Relaxed structures: P-4m2 InGaSb2(001) [zincblende (100)] on P63cm YInO3(10-10)

4 cells of InGaSb2(001) on 1 of YInO3(10-10), with [1-10] along [1-210]; the film is strained by −0.2% and −2.5% in the plane and +1.4% along its normal. The learned potential PET-MAD placed the film on the substrate, for up to three pairs of terminations. DFT then relaxed up to 6 Å on each side of the interface, with the rest of the substrate held and the rest of the film rigid, and the same atoms of each slab alone.

The interface (16 Ga, 40 In, 72 O, 32 Sb and 24 Y atoms), relaxed in r2SCAN+rVV10:
184
Lattice="6.2753 0 0 0 12.2627 0 0 0 60.48" pbc="T T F"
O 6.052 2.427 7.441
O 1.762 4.937 7.421
O 0.228 8.56 7.438
O 4.513 11.066 7.42
O 2.142 0.913 7.582
In 1.819 2.919 7.588
O 4.137 7.045 7.581
In 4.459 9.051 7.588
Y 6.236 0.172 7.69
Y 0.041 6.306 7.692
O 5.317 5.012 9.14
O 0.959 11.144 9.14
In 5.152 2.899 9.246
Y 3.147 5.759 9.215
In 1.123 9.031 9.246
Y 3.128 11.89 9.217
O 3.095 3.286 9.288
O 3.182 9.418 9.288
O 5.113 0.788 9.486
O 1.164 6.92 9.487
O 2.005 0.805 10.934
O 4.271 6.937 10.934
In 2.071 2.882 11.105
O 6.238 3.218 11.066
Y 6.274 5.733 11.135
In 4.205 9.013 11.104
O 0.038 9.351 11.066
Y 0.001 11.864 11.135
O 2.175 4.975 11.254
O 4.102 11.105 11.255
Y 3.138 0.061 12.908
O 5.413 0.8 12.908
O 3.138 2.484 12.908
In 5.23 2.879 12.908
O 5.056 4.981 12.908
Y 3.138 6.193 12.908
O 0.862 6.931 12.908
O 3.138 8.615 12.908
In 1.046 9.011 12.908
O 1.22 11.112 12.908
O 2.179 4.981 14.569
O 4.097 11.112 14.569
In 2.092 2.879 14.719
O 0 3.226 14.719
Y 0 5.758 14.719
In 4.184 9.011 14.719
O 0 9.357 14.719
Y 0 11.889 14.719
O 2 0.8 14.878
O 4.275 6.931 14.878
O 5.138 0.8 16.372
O 1.138 6.931 16.372
In 5.229 2.879 16.531
O 3.138 3.226 16.531
Y 3.138 5.758 16.531
In 1.046 9.011 16.531
O 3.138 9.357 16.531
Y 3.138 11.889 16.531
O 5.316 4.981 16.682
O 0.959 11.112 16.682
Y 0 0.061 18.342
O 2.275 0.8 18.342
O 0 2.484 18.342
In 2.092 2.879 18.342
O 1.918 4.981 18.342
Y 0 6.193 18.342
O 4 6.931 18.342
O 0 8.615 18.342
In 4.183 9.011 18.342
O 4.357 11.112 18.342
O 5.316 4.981 20.003
O 0.959 11.112 20.003
In 5.229 2.879 20.154
O 3.138 3.226 20.154
Y 3.138 5.758 20.154
In 1.046 9.011 20.154
O 3.138 9.357 20.154
Y 3.138 11.889 20.154
O 5.138 0.8 20.313
O 1.138 6.931 20.313
O 2 0.8 21.807
O 4.275 6.931 21.807
In 2.092 2.879 21.965
O 0 3.226 21.965
Y 0 5.758 21.965
In 4.184 9.011 21.965
O 0 9.357 21.965
Y 0 11.889 21.965
O 2.179 4.981 22.116
O 4.097 11.112 22.116
Y 3.126 0.081 23.719
Y 3.151 6.215 23.712
O 0.858 6.959 23.747
O 5.424 0.825 23.783
O 3.137 2.46 23.775
In 5.237 2.902 23.834
O 5.077 4.982 23.783
O 3.146 8.622 23.78
In 1.038 9.019 23.832
O 1.193 11.108 23.792
O 2.166 4.939 25.282
O 4.097 11.149 25.346
In 2.108 2.841 25.617
Y 0.08 5.8 25.581
In 4.182 8.997 25.608
Y 6.208 11.868 25.555
O 1.929 0.753 25.727
O 0.005 3.219 25.692
O 4.328 6.894 25.714
O 0.001 9.385 25.688
O 1.421 6.954 26.96
O 3.385 3.39 27.136
Y 3.162 5.66 27.107
O 2.999 9.568 27.169
Y 2.999 11.782 27.186
O 4.954 0.727 27.313
In 1.077 8.943 27.545
In 5.328 2.884 27.573
O 5.506 5.16 27.701
O 0.759 11.198 27.728
Ga 5.831 12.157 28.851
Ga 5.472 5.955 29.373
Sb 0.789 2.046 29.802
Sb 3.793 10.847 30.085
Sb 0.623 7.993 30.161
Sb 3.401 4.7 30.286
In 2.508 0.46 31.696
In 5.489 3.409 31.745
In 5.476 9.668 31.921
In 2.366 6.606 31.964
Sb 0.639 5.08 33.543
Sb 0.775 11.323 33.504
Sb 3.848 2.053 33.559
Sb 3.859 8.208 33.628
Ga 5.386 0.501 35.056
Ga 2.248 3.567 35.056
Ga 5.386 6.632 35.056
Ga 2.248 9.698 35.056
Sb 0.674 2.038 36.561
Sb 3.812 5.104 36.561
Sb 0.674 8.169 36.561
Sb 3.812 11.235 36.561
In 2.243 0.503 38.294
In 5.38 3.569 38.294
In 2.243 6.634 38.294
In 5.38 9.7 38.294
Sb 3.814 2.034 40.025
Sb 0.676 5.1 40.025
Sb 3.814 8.165 40.025
Sb 0.676 11.231 40.025
Ga 5.386 0.501 41.533
Ga 2.248 3.567 41.533
Ga 5.386 6.632 41.533
Ga 2.248 9.698 41.533
Sb 0.674 2.038 43.038
Sb 3.812 5.104 43.038
Sb 0.674 8.169 43.038
Sb 3.812 11.235 43.038
In 2.243 0.503 44.771
In 5.38 3.569 44.771
In 2.243 6.634 44.771
In 5.38 9.7 44.771
Sb 3.814 2.034 46.502
Sb 0.676 5.1 46.502
Sb 3.814 8.165 46.502
Sb 0.676 11.231 46.502
Ga 5.386 0.501 48.01
Ga 2.248 3.567 48.01
Ga 5.386 6.632 48.01
Ga 2.248 9.698 48.01
Sb 0.677 2.047 49.497
Sb 3.814 5.098 49.495
Sb 0.677 8.178 49.497
Sb 3.814 11.229 49.495
In 2.244 0.502 51.243
In 2.244 6.634 51.243
In 5.38 3.567 51.26
In 5.38 9.698 51.26
Sb 4.025 1.81 53.055
Ga 2.241 3.564 53.072
Sb 0.464 5.322 53.051
Sb 4.025 7.941 53.055
Ga 2.241 9.696 53.072
Sb 0.464 11.453 53.051

The strained slab of P-4m2 InGaSb2(001) [zincblende (100)] alone (16 Ga, 16 In and 32 Sb atoms), relaxed in r2SCAN+rVV10:
64
Lattice="6.2753 0 0 0 12.2627 0 0 0 38.4" pbc="T T F"
Ga 5.376 0.464 7.681
Sb 0.885 2.22 7.67
Sb 3.592 4.839 7.668
Ga 5.377 6.595 7.681
Sb 0.885 8.351 7.67
Sb 3.591 10.97 7.668
In 2.236 0.461 9.489
In 5.372 3.527 9.499
In 2.236 6.592 9.489
In 5.372 9.658 9.499
Sb 3.807 1.986 11.235
Sb 0.668 5.061 11.234
Sb 3.807 8.118 11.235
Sb 0.668 11.192 11.234
Ga 5.373 0.455 12.73
Ga 2.236 3.521 12.73
Ga 5.373 6.587 12.73
Ga 2.236 9.652 12.73
Sb 0.662 1.992 14.235
Sb 3.8 5.058 14.235
Sb 0.662 8.124 14.235
Sb 3.8 11.189 14.235
In 2.23 0.458 15.968
In 5.368 3.523 15.968
In 2.23 6.589 15.968
In 5.368 9.655 15.968
Sb 3.802 1.988 17.699
Sb 0.664 5.054 17.699
Sb 3.802 8.12 17.699
Sb 0.664 11.185 17.699
Ga 5.373 0.455 19.207
Ga 2.236 3.521 19.207
Ga 5.373 6.587 19.207
Ga 2.236 9.652 19.207
Sb 0.662 1.992 20.712
Sb 3.8 5.058 20.712
Sb 0.662 8.124 20.712
Sb 3.8 11.189 20.712
In 2.23 0.458 22.445
In 5.368 3.523 22.445
In 2.23 6.589 22.445
In 5.368 9.655 22.445
Sb 3.802 1.988 24.176
Sb 0.664 5.054 24.176
Sb 3.802 8.12 24.176
Sb 0.664 11.185 24.176
Ga 5.373 0.455 25.684
Ga 2.236 3.521 25.684
Ga 5.373 6.587 25.684
Ga 2.236 9.652 25.684
Sb 0.665 2.001 27.171
Sb 3.802 5.052 27.168
Sb 0.665 8.133 27.171
Sb 3.802 11.184 27.168
In 2.232 0.457 28.917
In 5.368 3.522 28.934
In 2.232 6.588 28.917
In 5.368 9.653 28.934
Sb 4.013 1.764 30.729
Ga 2.229 3.519 30.746
Sb 0.451 5.276 30.725
Sb 4.013 7.896 30.729
Ga 2.229 9.65 30.746
Sb 0.451 11.408 30.725

The interface (16 Ga, 40 In, 72 O, 32 Sb and 24 Y atoms), relaxed in r2SCAN+rVV10:
184
Lattice="6.2753 0 0 0 12.2627 0 0 0 60.48" pbc="T T F"
O 1.78 0.902 7.441
O 4.501 7.035 7.439
O 6.059 3.372 7.496
O 0.222 9.507 7.495
In 4.45 9.046 7.648
In 1.829 2.915 7.65
O 2.108 4.929 7.666
Y 6.204 5.663 7.738
O 4.168 11.06 7.664
Y 0.073 11.796 7.738
Y 3.153 0.065 9.28
O 5.403 0.773 9.325
In 5.172 2.873 9.304
Y 3.123 6.197 9.28
O 0.874 6.904 9.323
O 3.17 8.61 9.349
In 1.104 9.005 9.303
O 3.108 2.478 9.352
O 5.02 5.004 9.429
O 1.257 11.135 9.429
O 2.168 4.977 10.997
O 4.108 11.108 10.998
O 6.245 3.198 11.132
O 0.031 9.33 11.132
In 2.075 2.879 11.168
Y 6.27 5.757 11.202
In 4.2 9.011 11.166
Y 0.006 11.888 11.202
O 2.009 0.809 11.33
O 4.267 6.94 11.329
O 5.138 0.8 12.81
O 1.138 6.931 12.81
In 5.229 2.879 12.969
O 3.138 3.226 12.969
Y 3.138 5.758 12.969
In 1.046 9.011 12.969
O 3.138 9.357 12.969
Y 3.138 11.889 12.969
O 5.316 4.981 13.12
O 0.959 11.112 13.12
Y 0 0.061 14.781
O 2.275 0.8 14.781
O 0 2.484 14.781
In 2.092 2.879 14.781
O 1.918 4.981 14.781
Y 0 6.193 14.781
O 4 6.931 14.781
O 0 8.615 14.781
In 4.183 9.011 14.781
O 4.357 11.112 14.781
O 5.316 4.981 16.442
O 0.959 11.112 16.442
In 5.229 2.879 16.592
O 3.138 3.226 16.592
Y 3.138 5.758 16.592
In 1.046 9.011 16.592
O 3.138 9.357 16.592
Y 3.138 11.889 16.592
O 5.138 0.8 16.751
O 1.138 6.931 16.751
O 2 0.8 18.245
O 4.275 6.931 18.245
In 2.092 2.879 18.404
O 0 3.226 18.404
Y 0 5.758 18.404
In 4.184 9.011 18.404
O 0 9.357 18.404
Y 0 11.889 18.404
O 2.179 4.981 18.555
O 4.097 11.112 18.555
Y 3.138 0.061 20.215
O 5.413 0.8 20.215
O 3.138 2.484 20.215
In 5.23 2.879 20.215
O 5.056 4.981 20.215
Y 3.138 6.193 20.215
O 0.862 6.931 20.215
O 3.138 8.615 20.215
In 1.046 9.011 20.215
O 1.22 11.112 20.215
O 2.179 4.981 21.876
O 4.097 11.112 21.876
In 2.092 2.879 22.027
O 0 3.226 22.027
Y 0 5.758 22.027
In 4.184 9.011 22.027
O 0 9.357 22.027
Y 0 11.889 22.027
O 2 0.8 22.186
O 4.275 6.931 22.186
O 1.135 6.966 23.644
O 5.179 0.836 23.682
O 3.123 3.182 23.849
Y 3.123 5.73 23.782
O 3.146 9.37 23.831
Y 3.155 11.906 23.795
In 5.235 2.895 23.922
In 1.052 9.04 23.86
O 5.313 4.969 23.993
O 0.982 11.14 23.991
O 1.861 4.985 25.547
Y 0.024 0.098 25.622
Y 0.015 6.262 25.584
O 4.01 6.899 25.559
O 4.429 11.137 25.56
O 2.31 0.778 25.679
In 2.066 2.878 25.706
O 6.264 8.657 25.666
In 4.172 8.998 25.659
O 6.207 2.488 25.853
O 3.332 3.468 27.216
Y 3.217 5.713 27.232
O 2.997 9.488 27.263
O 0.968 11.184 27.322
Y 3.194 11.723 27.279
O 1.274 6.925 27.395
O 5.402 5.437 27.576
In 0.993 9.024 27.576
O 5.171 0.584 27.779
In 5.156 2.746 27.812
Ga 0.409 5.876 28.867
Ga 0.176 11.911 28.913
Sb 5.357 9.634 29.79
Sb 2.279 0.982 29.946
Sb 2.525 6.978 30.164
Sb 5.704 3.786 30.309
In 3.593 11.305 31.551
In 3.704 5.118 31.813
In 0.629 8.315 31.777
In 0.706 1.99 31.996
Sb 5.308 0.366 33.459
Sb 5.425 6.621 33.48
Sb 2.299 9.727 33.496
Sb 2.297 3.557 33.599
Ga 3.864 2.033 35.007
Ga 0.727 5.098 35.007
Ga 3.864 8.164 35.007
Ga 0.727 11.23 35.007
Sb 2.291 0.504 36.512
Sb 5.428 3.57 36.512
Sb 2.291 6.635 36.512
Sb 5.428 9.701 36.512
In 0.722 2.035 38.246
In 3.859 5.101 38.246
In 0.722 8.166 38.246
In 3.859 11.232 38.246
Sb 5.431 0.5 39.977
Sb 2.293 3.566 39.977
Sb 5.431 6.632 39.977
Sb 2.293 9.697 39.977
Ga 3.864 2.033 41.485
Ga 0.727 5.098 41.485
Ga 3.864 8.164 41.485
Ga 0.727 11.23 41.485
Sb 2.291 0.504 42.989
Sb 5.428 3.57 42.989
Sb 2.291 6.635 42.989
Sb 5.428 9.701 42.989
In 0.722 2.035 44.723
In 3.859 5.101 44.723
In 0.722 8.166 44.723
In 3.859 11.232 44.723
Sb 5.431 0.5 46.454
Sb 2.293 3.566 46.454
Sb 5.431 6.632 46.454
Sb 2.293 9.697 46.454
Ga 3.864 2.033 47.962
Ga 0.727 5.098 47.962
Ga 3.864 8.164 47.962
Ga 0.727 11.23 47.962
Sb 2.294 0.513 49.448
Sb 5.431 3.564 49.446
Sb 2.294 6.644 49.448
Sb 5.431 9.695 49.446
In 0.721 2.033 51.212
In 3.861 5.1 51.195
In 0.721 8.165 51.212
In 3.861 11.231 51.195
Sb 5.642 0.276 53.007
Ga 3.858 2.031 53.024
Sb 2.08 3.788 53.003
Sb 5.642 6.407 53.007
Ga 3.858 8.162 53.024
Sb 2.08 9.919 53.003

The interface (16 Ga, 40 In, 72 O, 32 Sb and 24 Y atoms), relaxed in r2SCAN+rVV10:
184
Lattice="6.2753 0 0 0 12.2627 0 0 0 60.48" pbc="T T F"
O 5.228 4.878 7.396
O 1.048 11.01 7.394
O 2.921 3.334 7.468
O 3.358 9.468 7.465
In 4.972 2.863 7.614
In 1.307 8.996 7.614
O 4.954 0.848 7.656
Y 3.131 5.629 7.71
O 1.327 6.981 7.654
Y 3.145 11.763 7.71
O 4.266 6.876 9.148
O 2.01 0.744 9.15
In 2.024 2.843 9.268
O 6.24 3.187 9.33
Y 6.27 5.746 9.257
In 4.252 8.974 9.266
O 0.037 9.319 9.33
Y 0.005 11.876 9.257
O 2.148 4.976 9.531
O 4.128 11.107 9.531
O 5.41 0.811 11.133
O 3.102 2.491 11.098
In 5.206 2.884 11.141
O 5.061 4.984 11.111
O 0.866 6.943 11.132
O 3.176 8.622 11.096
In 1.071 9.016 11.141
O 1.215 11.115 11.112
Y 3.141 0.08 11.163
Y 3.135 6.211 11.163
O 2.179 4.981 12.786
O 4.097 11.112 12.786
In 2.092 2.879 12.937
O 0 3.226 12.937
Y 0 5.758 12.937
In 4.184 9.011 12.937
O 0 9.357 12.937
Y 0 11.889 12.937
O 2 0.8 13.096
O 4.275 6.931 13.096
O 5.138 0.8 14.589
O 1.138 6.931 14.589
In 5.229 2.879 14.748
O 3.138 3.226 14.748
Y 3.138 5.758 14.748
In 1.046 9.011 14.748
O 3.138 9.357 14.748
Y 3.138 11.889 14.748
O 5.316 4.981 14.899
O 0.959 11.112 14.899
Y 0 0.061 16.56
O 2.275 0.8 16.56
O 0 2.484 16.56
In 2.092 2.879 16.56
O 1.918 4.981 16.56
Y 0 6.193 16.56
O 4 6.931 16.56
O 0 8.615 16.56
In 4.183 9.011 16.56
O 4.357 11.112 16.56
O 5.316 4.981 18.221
O 0.959 11.112 18.221
In 5.229 2.879 18.372
O 3.138 3.226 18.371
Y 3.138 5.758 18.371
In 1.046 9.011 18.372
O 3.138 9.357 18.371
Y 3.138 11.889 18.371
O 5.138 0.8 18.53
O 1.138 6.931 18.53
O 2 0.8 20.024
O 4.275 6.931 20.024
In 2.092 2.879 20.183
O 0 3.226 20.183
Y 0 5.758 20.183
In 4.184 9.011 20.183
O 0 9.357 20.183
Y 0 11.889 20.183
O 2.179 4.981 20.334
O 4.097 11.112 20.334
Y 3.138 0.061 21.994
O 5.413 0.8 21.994
O 3.138 2.484 21.994
In 5.23 2.879 21.994
O 5.056 4.981 21.994
Y 3.138 6.193 21.994
O 0.862 6.931 21.994
O 3.138 8.615 21.994
In 1.046 9.011 21.994
O 1.22 11.112 21.994
O 2.189 4.929 23.64
O 4.092 11.084 23.643
O 6.255 3.231 23.808
Y 0.002 5.735 23.755
O 0.006 9.378 23.794
Y 6.271 11.879 23.756
In 2.082 2.856 23.884
In 4.191 8.989 23.854
O 2.028 0.797 23.978
O 4.266 6.916 23.962
O 1.185 6.938 25.346
O 5.099 0.792 25.389
In 5.176 2.906 25.621
Y 3.11 5.728 25.583
In 1.071 9.06 25.609
Y 3.185 11.852 25.596
O 3.161 9.394 25.68
O 1 11.182 25.714
O 3.067 3.255 25.79
O 5.315 5.025 25.754
O 0.19 2.393 27.105
O 6.063 8.572 27.104
Y 0.088 0.187 27.214
Y 6.273 6.381 27.186
O 3.937 6.877 27.38
O 4.503 11.175 27.444
O 2.376 0.675 27.613
O 1.911 5.252 27.581
In 4.115 9.038 27.61
In 2.064 2.909 27.717
Ga 3.298 5.832 28.876
Ga 3.477 11.989 28.891
Sb 2.131 9.815 29.7
Sb 5.443 1.051 30.127
Sb 5.405 6.996 30.207
Sb 2.356 3.759 30.33
In 0.403 11.338 31.669
In 0.446 5.224 31.845
In 3.579 8.451 31.765
In 3.755 2.086 32.05
Sb 2.081 0.469 33.528
Sb 2.165 6.729 33.511
Sb 5.289 9.778 33.541
Sb 5.327 3.664 33.652
Ga 0.608 2.124 35.057
Ga 3.746 5.19 35.057
Ga 0.608 8.256 35.057
Ga 3.746 11.321 35.057
Sb 5.31 0.596 36.562
Sb 2.172 3.661 36.562
Sb 5.31 6.727 36.562
Sb 2.172 9.793 36.562
In 3.741 2.126 38.296
In 0.603 5.192 38.296
In 3.741 8.258 38.296
In 0.603 11.323 38.296
Sb 2.174 0.592 40.026
Sb 5.312 3.657 40.026
Sb 2.174 6.723 40.026
Sb 5.312 9.789 40.026
Ga 0.608 2.124 41.534
Ga 3.746 5.19 41.534
Ga 0.608 8.256 41.534
Ga 3.746 11.321 41.534
Sb 5.31 0.596 43.039
Sb 2.172 3.661 43.039
Sb 5.31 6.727 43.039
Sb 2.172 9.793 43.039
In 3.741 2.126 44.773
In 0.603 5.192 44.773
In 3.741 8.258 44.773
In 0.603 11.323 44.773
Sb 2.174 0.592 46.503
Sb 5.312 3.657 46.503
Sb 2.174 6.723 46.503
Sb 5.312 9.789 46.503
Ga 0.608 2.124 48.011
Ga 3.746 5.19 48.011
Ga 0.608 8.256 48.011
Ga 3.746 11.321 48.011
Sb 5.313 0.605 49.498
Sb 2.175 3.655 49.496
Sb 5.313 6.736 49.498
Sb 2.175 9.787 49.496
In 0.605 5.191 51.244
In 0.605 11.323 51.244
In 3.74 2.125 51.262
In 3.74 8.256 51.262
Sb 2.385 0.368 53.056
Ga 0.602 2.122 53.074
Sb 5.099 3.879 53.052
Sb 2.385 6.499 53.056
Ga 0.602 8.254 53.074
Sb 5.099 10.011 53.052
